Relaxed structures from a DFT study of Rh on Ga's site in InGaZnO4 (P2/m)

They can include metastable forms and reference structures, such as a clean host or a free molecule. Learned potentials proposed many of the starting structures, and made any amorphous part.

A periodic cell (Ga23In24O96RhZn24, net moment 2 μB), relaxed in HSE06:
168
Lattice="-6.6269 -7.6318 8.5523 -6.6422 7.5823 -8.6074 -3.3892 -9.5682 -8.6349" pbc="T T T"
O -9.962 -2.104 -15.011
O -13.353 -5.808 -12.819
O -6.696 -5.785 -12.786
O -8.353 -2.928 -12.798
O -10.01 -0.072 -12.785
O -10.002 -5.773 -12.695
O -11.653 -2.922 -12.69
O -8.313 2.812 -12.668
In -11.677 -4.841 -11.698
In -8.358 -4.83 -11.682
In -10.009 -1.981 -11.678
In -6.69 -1.961 -11.671
In -8.336 0.897 -11.666
O -11.7 -6.754 -10.704
O -6.722 -3.876 -10.674
O -8.368 -1.023 -10.678
O -8.366 -6.728 -10.567
O -10.011 -3.879 -10.564
Zn -11.667 -6.742 -8.718
Zn -5.068 -6.691 -8.65
Zn -6.7 -3.845 -8.69
Zn -8.344 -1 -8.691
Ga -6.731 -9.598 -8.625
Ga -14.965 -6.737 -8.633
Ga -8.377 -6.737 -8.624
Ga -10.021 -3.88 -8.621
Ga -5.032 -0.995 -8.601
Ga -6.681 1.852 -8.596
O -13.368 -7.752 -8.471
O -6.777 -7.721 -8.436
O -8.409 -4.853 -8.421
O -10.057 -1.997 -8.423
O -6.716 3.733 -8.392
O -9.97 -7.667 -8.328
O -11.621 -4.804 -8.322
O -4.984 -4.738 -8.323
O -6.635 -1.907 -8.301
O -8.282 0.935 -8.299
O -14.905 -6.7 -6.559
O -13.375 -9.636 -6.487
O -6.747 -9.606 -6.461
O -8.405 -6.742 -6.467
O -10.04 -3.888 -6.465
O -11.684 -1.03 -6.46
O -9.954 -9.554 -6.36
O -11.591 -6.695 -6.368
O -5.099 -6.596 -6.404
O -3.409 -3.858 -6.432
O -13.239 -3.823 -6.36
O -5.053 -1.007 -6.434
O -6.7 1.836 -6.437
O -8.358 4.67 -6.433
O -6.633 -3.79 -6.345
O -8.27 -0.955 -6.337
O -9.917 1.884 -6.334
O -4.905 4.734 -6.306
Ga -14.95 -10.595 -6.185
Ga -8.345 -10.531 -6.163
Ga -9.991 -7.674 -6.164
Rh -3.359 -7.652 -6.187
Ga -11.637 -4.814 -6.165
Zn -11.665 -10.554 -6.098
Zn -5.061 -10.552 -6.063
Zn -13.283 -7.707 -6.094
Zn -6.718 -7.673 -6.064
Zn -8.334 -4.807 -6.075
Ga -5.026 -4.747 -6.133
Zn -9.982 -1.953 -6.069
Ga -6.657 -1.916 -6.138
Ga -8.302 0.923 -6.134
Zn -3.345 -1.92 -6.043
Zn -4.991 0.927 -6.039
Zn -6.64 3.773 -6.046
O -8.348 -10.532 -4.221
O -9.999 -7.675 -4.222
O -11.647 -4.823 -4.223
O -5.014 -4.787 -4.192
O -13.291 -1.956 -4.208
O -6.658 -1.936 -4.195
O -8.307 0.918 -4.193
O -9.995 -13.388 -4.097
O -11.645 -10.533 -4.113
O -13.292 -7.675 -4.113
O -6.658 -7.651 -4.083
O -8.302 -4.795 -4.089
O -9.955 -1.94 -4.085
O -3.312 -1.912 -4.057
O -11.604 0.915 -4.069
O -4.96 0.944 -4.055
In -11.667 -12.447 -3.099
In -8.353 -12.434 -3.094
In -10 -9.577 -3.114
In -6.684 -9.568 -3.089
In -11.648 -6.725 -3.104
In -8.332 -6.712 -3.091
In -5.021 -6.696 -3.073
In -13.295 -3.871 -3.107
In -9.977 -3.86 -3.096
In -6.663 -3.843 -3.076
In -3.346 -3.832 -3.065
In -11.625 -1.005 -3.071
In -8.307 -0.992 -3.085
In -4.991 -0.978 -3.068
In -9.957 1.861 -3.064
In -6.639 1.875 -3.065
In -1.672 -0.967 -3.03
In -3.318 1.886 -3.028
O -11.688 -14.367 -2.088
O -6.706 -11.485 -2.096
O -8.359 -8.631 -2.098
O -10.005 -5.777 -2.099
O -3.373 -5.753 -2.073
O -11.652 -2.933 -2.098
O -5.02 -2.895 -2.07
O -6.666 -0.043 -2.071
O -8.36 -14.341 -1.961
O -10 -11.471 -1.997
O -11.651 -8.628 -1.991
O -5.015 -8.604 -1.961
O -13.299 -5.776 -1.988
O -6.667 -5.749 -1.962
O -8.311 -2.897 -1.964
O -9.948 -0.047 -1.969
O -1.677 -2.881 -1.934
O -3.33 -0.022 -1.933
Ga -10.01 -11.468 -0.056
Zn -6.677 -11.454 -0.11
Zn -8.327 -8.61 -0.112
Zn -9.971 -5.767 -0.112
Zn -3.348 -5.738 -0.085
Zn -11.614 -2.928 -0.113
Zn -4.994 -2.886 -0.084
Zn -13.265 -0.094 -0.071
Zn -6.637 -0.032 -0.087
Ga -5.024 -8.605 -0.019
Ga -6.672 -5.757 -0.017
Ga -8.316 -2.909 -0.02
Ga -1.693 -2.888 0.01
Ga -9.953 -0.059 -0.028
O -8.399 -12.427 0.138
O -10.046 -9.591 0.161
O -11.693 -6.747 0.156
O -5.062 -6.726 0.181
O -6.707 -3.878 0.184
O -8.346 -1.03 0.189
O -1.742 -1.012 0.201
O -9.947 -15.261 0.324
O -6.621 -9.522 0.282
O -8.267 -6.679 0.284
O -9.907 -3.837 0.281
O -3.293 -3.807 0.307
O -11.532 -0.997 0.258
O -4.938 -0.953 0.316
O -8.334 -2.922 2.15
O -8.25 -8.568 2.25
O -6.69 -5.769 2.152
O -9.894 -5.728 2.25
O -4.92 -2.845 2.274
Zn -8.318 -12.373 2.511
Ga -6.637 -9.53 2.455
Ga -8.284 -6.692 2.459
Ga -9.921 -3.854 2.456
Ga -3.315 -3.822 2.479
Zn -4.987 -6.684 2.552
Zn -6.632 -3.835 2.551
O -8.293 -6.694 4.404
In -6.633 -5.734 5.537
O -6.656 -7.647 6.546
